Relaxed structures from a DFT study of an interstitial O2 molecule in amorphous In-Ga oxide (In:Ga = 1:2)

They can include metastable forms and reference structures, such as a clean host or a free molecule. Learned potentials proposed many of the starting structures, and made any amorphous part.

A periodic cell (Ga48In24O110, charge -2), relaxed in HSE06:
182
Lattice="13.1128 0 0 0 13.1128 0 0 0 13.1128" pbc="T T T"
O 7.576 11.55 0.047
Ga 6.222 8.539 0.057
O 12.469 12.503 0.087
O 5.321 4.106 0.222
Ga 2.047 6.928 0.267
In 11.66 10.62 0.399
O 2.002 10.953 0.41
In 7.104 5.03 0.488
In 12.949 3.992 0.608
O 11.4 7.2 0.579
O 10.869 4.231 0.688
O 3.443 5.882 0.66
Ga 1.11 12.572 0.721
O 8.227 3.266 0.798
O 3.046 2.623 0.935
O 7.785 8.832 0.994
O 5.861 0.672 1.129
In 11.364 0.957 1.143
In 9.363 7.493 1.066
O 4.773 8.819 1.139
In 3.988 10.951 1.32
O 1.068 7.837 1.507
O 10.212 9.737 1.536
Ga 4.212 1.398 1.649
O 13.048 2.086 1.64
In 8.43 10.812 1.769
Ga 12.601 6.981 1.942
Ga 9.573 3.895 2.046
In 3.998 4.325 1.966
O 8.365 5.504 2.116
O 3.459 12.914 2.083
O 13.091 5.256 2.281
O 5.616 5.88 2.341
O 10.177 2.179 2.443
O 12.682 10.26 2.451
O 5.832 11.21 2.513
O 10.903 12.49 2.454
O 8.266 12.806 2.497
Ga 4.801 7.579 2.556
O 0.713 12.796 2.553
Ga 6.484 12.983 2.695
O 4.758 2.588 2.974
O 10.112 7.629 2.999
O 2.87 10.425 3.036
In 1.39 9.062 3.122
Ga 11.14 9.226 3.154
Ga 0.287 1.501 3.409
O 3.195 7.464 3.402
Ga 12.325 11.815 3.522
O 2.538 4.123 3.58
Ga 6.934 5.388 3.579
O 12.584 7.95 3.593
In 9.743 0.626 3.77
Ga 0.813 4.677 3.778
O 6.015 8.361 3.768
O 8.159 10.118 3.762
In 2.408 12.37 3.804
O 10.14 4.657 3.899
Ga 6.316 10.154 3.948
O 7.172 3.598 4.031
O 12.899 3.169 4.168
O 1.952 1.336 4.31
Ga 9.723 6.461 4.325
O 6.078 0.537 4.364
O 12.152 0.466 4.465
Ga 5.8 2.377 4.527
O 10.87 10.506 4.484
O 7.945 6.471 4.689
Ga 11.296 3.499 4.929
Ga 2.71 2.864 4.979
O 5.552 5.83 5.006
Ga 9.154 10.943 5.041
O 0.408 11.417 5.044
O 10.053 2.157 5.236
O 0.696 5.745 5.182
Ga 3.177 7.5 5.218
O 1.613 8.552 5.327
O 8.672 12.679 5.265
Ga 6.379 7.451 5.411
O 4.438 3.183 5.643
In 8.525 3.384 5.618
O 6.139 10.935 5.581
O 2.99 11.656 5.582
O 10.569 7.332 5.73
In 12.736 7.363 5.685
O 4.674 8.302 5.983
Ga 7.027 0.035 6.206
O 6.948 2.002 6.235
Ga 4.566 4.983 6.264
O 3.054 5.993 6.257
O 1.638 3.487 6.381
O 11.231 4.465 6.44
Ga 4.569 11.388 6.378
In 12.807 12.857 6.378
In 1.562 10.258 6.483
O 9.157 10.127 6.72
Ga 10.502 8.806 6.87
Ga 1.489 5.256 6.998
O 7.272 7.799 6.991
O 7.886 4.526 7.112
O 12.307 8.901 7.098
O 5.229 12.915 7.123
O 10.993 12.678 7.543
O 12.904 1.387 7.579
O 0.169 6.421 7.571
O 3.569 10.286 7.593
O 2.468 1.042 7.73
Ga 4.693 8.762 7.756
O 7.877 12.691 7.841
Ga 1.313 2.437 7.914
In 6.367 3.154 7.929
O 5.305 4.887 7.909
Ga 7.785 9.366 7.921
In 8.488 6.254 7.993
O 0.932 11.568 7.974
Ga 11.546 4.173 8.176
Ga 4.034 0.526 8.345
O 9.49 8.098 8.306
O 6.057 9.797 8.42
Ga 9.511 11.813 8.427
O 1.562 8.976 8.636
Ga 11.461 0.962 8.699
O 4.301 7.292 8.672
O 10.689 2.574 8.787
O 2.786 3.472 8.794
O 0.102 3.759 8.838
O 2.415 4.873 8.792
Ga 0.102 7.83 8.757
O 9.986 5.056 8.945
O 5.173 1.808 9.041
O 10.946 10.541 9.091
O 7.822 2.52 9.178
Ga 2.463 10.694 9.211
O 8.528 10.353 9.344
Ga 9.289 3.452 9.563
Ga 5.335 5.946 9.555
In 12.723 11.33 9.564
In 7.428 0.573 9.691
O 7.22 6.485 9.704
O 3.646 12.29 9.706
Ga 10.22 8.993 9.812
O 9.472 13.086 9.889
O 11.815 8.092 9.956
Ga 4.111 3.048 10.145
O 12.086 0.095 10.242
O 0.956 6.792 10.217
In 2.863 7.7 10.187
O 3.61 9.669 10.272
In 5.372 10.582 10.297
O 5.399 4.292 10.496
In 0.858 4.683 10.641
O 1.286 10.995 10.695
O 6.657 12.075 10.734
O 4.339 6.552 11.079
O 3.645 1.623 11.23
O 11.791 5.294 11.202
Ga 7.889 7.137 11.291
O 9.163 8.515 11.267
O 9.315 3.479 11.38
O 2.875 4.042 11.447
Ga 10.601 12.904 11.35
O 6.502 9.312 11.53
In 8.272 10.546 11.477
Ga 3.354 12.928 11.479
O 7.269 1.188 11.803
In 12.46 7.24 11.783
O 0.568 3.033 12.048
O 10.261 11.202 11.961
Ga 10.331 4.836 12.138
Ga 4.298 5.075 12.142
O 2.306 8.29 12.176
Ga 1.397 9.863 12.188
O 12.76 9.336 12.337
Ga 2.287 2.378 12.376
Ga 8.612 2.158 12.533
O 8.98 6.068 12.48
O 4.616 11.971 12.492
O 1.978 0.438 12.566
O 10.136 1.069 12.6
O 6.583 6.816 12.593
Ga 6.378 12.853 12.619
O 0.715 5.807 12.754

A periodic cell (Ga48In24O108), relaxed in r2SCAN:
180
Lattice="13.1128 0 0 0 13.1128 0 0 0 13.1128" pbc="T T T"
Ga 6.154 8.515 0.106
O 7.587 11.607 0.07
O 12.414 12.526 0.096
Ga 2.021 6.933 0.233
O 5.273 4.059 0.253
In 11.631 10.623 0.4
O 1.96 10.961 0.441
In 7.048 5.051 0.472
O 11.352 7.206 0.516
O 8.109 3.22 0.641
In 12.858 3.922 0.626
O 10.782 4.178 0.561
O 3.342 5.777 0.569
Ga 1.064 12.593 0.726
O 2.958 2.638 0.975
In 9.338 7.556 1.031
O 5.827 0.687 1.116
In 11.262 0.947 1.145
O 7.697 8.828 1.06
O 4.68 8.804 1.156
In 3.976 10.95 1.334
O 1.046 7.833 1.48
O 10.142 9.743 1.526
Ga 4.175 1.411 1.632
O 12.978 2.049 1.633
Ga 9.418 3.795 1.828
In 8.351 10.84 1.827
Ga 12.542 7.024 1.894
In 3.972 4.339 1.978
O 3.38 12.925 2.026
O 12.954 5.271 2.2
O 8.375 5.366 2.162
O 5.574 5.928 2.346
O 12.635 10.281 2.421
O 10.133 2.267 2.502
O 5.837 11.238 2.521
O 10.854 12.528 2.506
O 8.268 12.862 2.546
Ga 4.733 7.626 2.63
O 0.663 12.802 2.569
Ga 6.482 13.032 2.694
O 4.65 2.565 3.031
O 10.081 7.602 2.994
In 1.383 9.06 3.108
Ga 11.082 9.243 3.143
O 2.89 10.418 3.092
Ga 0.237 1.504 3.407
O 3.114 7.418 3.444
O 12.541 7.993 3.539
Ga 12.283 11.814 3.53
O 2.494 4.189 3.57
Ga 0.75 4.686 3.631
Ga 6.859 5.395 3.598
O 5.914 8.431 3.824
O 8.103 10.13 3.828
In 2.377 12.374 3.793
In 9.771 0.713 3.877
O 7.117 3.607 3.989
Ga 6.252 10.217 4.013
O 12.867 3.2 4.11
O 1.9 1.339 4.322
O 6.045 0.541 4.38
Ga 9.626 6.605 4.445
O 12.106 0.512 4.504
O 10.844 10.518 4.487
Ga 5.782 2.388 4.559
O 10.088 4.81 4.598
O 7.816 6.568 4.647
Ga 2.75 2.857 4.866
O 0.532 5.829 4.982
Ga 9.136 10.987 5.049
O 0.35 11.414 5.042
Ga 11.392 3.539 5.144
O 5.425 5.822 5.088
Ga 3.066 7.415 5.285
O 1.543 8.546 5.325
O 8.694 12.733 5.305
O 10.099 2.243 5.414
Ga 6.266 7.465 5.447
O 4.41 3.167 5.646
In 8.515 3.528 5.561
In 12.662 7.505 5.625
O 6.068 11.056 5.629
O 2.868 11.793 5.66
O 10.508 7.536 5.787
O 4.556 8.276 6.016
Ga 7.014 0.078 6.173
O 6.948 2.048 6.21
Ga 4.383 4.957 6.328
O 2.798 5.914 6.349
Ga 4.475 11.489 6.407
In 12.807 12.889 6.38
O 1.835 3.413 6.456
In 1.498 10.245 6.504
O 12.262 4.108 6.638
Ga 0.983 5.086 6.635
O 9.156 10.275 6.782
O 7.233 7.894 6.978
Ga 10.545 8.995 6.979
O 7.74 4.676 7.056
O 12.379 9.014 7.092
O 5.051 13.081 7.103
O 13.054 6.397 7.535
O 3.548 10.321 7.594
O 11.038 12.868 7.563
O 0.151 1.259 7.781
Ga 4.682 8.794 7.772
O 7.804 12.655 7.817
In 6.451 3.196 7.948
Ga 7.766 9.448 7.938
Ga 1.406 2.554 8.047
O 5.04 4.705 8.015
In 8.468 6.351 7.961
O 0.975 11.602 8.014
O 9.473 8.168 8.324
Ga 11.847 4.423 8.377
O 6.036 9.848 8.445
Ga 9.514 11.89 8.369
Ga 4.153 0.602 8.544
O 1.579 8.95 8.608
O 10.079 5.061 8.655
O 4.339 7.277 8.66
Ga 0.097 7.831 8.714
Ga 11.651 1.033 8.783
O 2.989 2.048 8.848
O 8.113 2.456 8.889
O 0.572 4.023 8.884
O 10.94 10.556 8.909
O 11.148 2.745 9.069
O 5.519 1.684 9.205
Ga 2.456 10.725 9.202
Ga 9.481 3.453 9.418
O 8.544 10.384 9.394
Ga 5.323 5.883 9.558
In 12.708 11.278 9.581
In 7.432 0.599 9.651
O 7.192 6.478 9.698
O 3.582 12.36 9.727
Ga 10.174 9.086 9.832
O 9.493 0.009 9.859
O 11.824 8.209 9.922
O 0.962 6.753 10.139
In 2.852 7.727 10.139
O 12.14 0.058 10.295
Ga 4.287 2.815 10.26
O 3.61 9.688 10.253
In 5.388 10.559 10.364
O 5.463 4.207 10.542
O 1.288 10.972 10.701
O 6.665 12.069 10.756
In 0.873 4.724 10.854
O 11.724 5.33 11.043
O 4.214 6.416 11.01
O 9.255 3.571 11.23
O 2.895 3.881 11.261
Ga 7.79 7.224 11.289
O 9.175 8.521 11.313
Ga 10.608 12.91 11.333
O 6.53 9.226 11.546
In 8.262 10.572 11.515
O 3.941 1.535 11.556
Ga 3.366 12.884 11.556
O 7.224 1.222 11.72
In 12.411 7.291 11.727
O 10.296 11.175 11.886
Ga 10.269 4.902 12.046
O 0.574 3.014 12.097
Ga 4.267 4.975 12.115
O 2.296 8.286 12.142
Ga 1.389 9.866 12.205
Ga 8.595 2.199 12.346
O 12.747 9.343 12.338
Ga 2.304 2.321 12.394
O 1.908 0.426 12.501
O 10.109 1.109 12.545
O 8.9 6.097 12.485
O 4.625 11.861 12.494
O 6.47 6.802 12.579
Ga 6.363 12.889 12.598
O 0.643 5.827 12.72
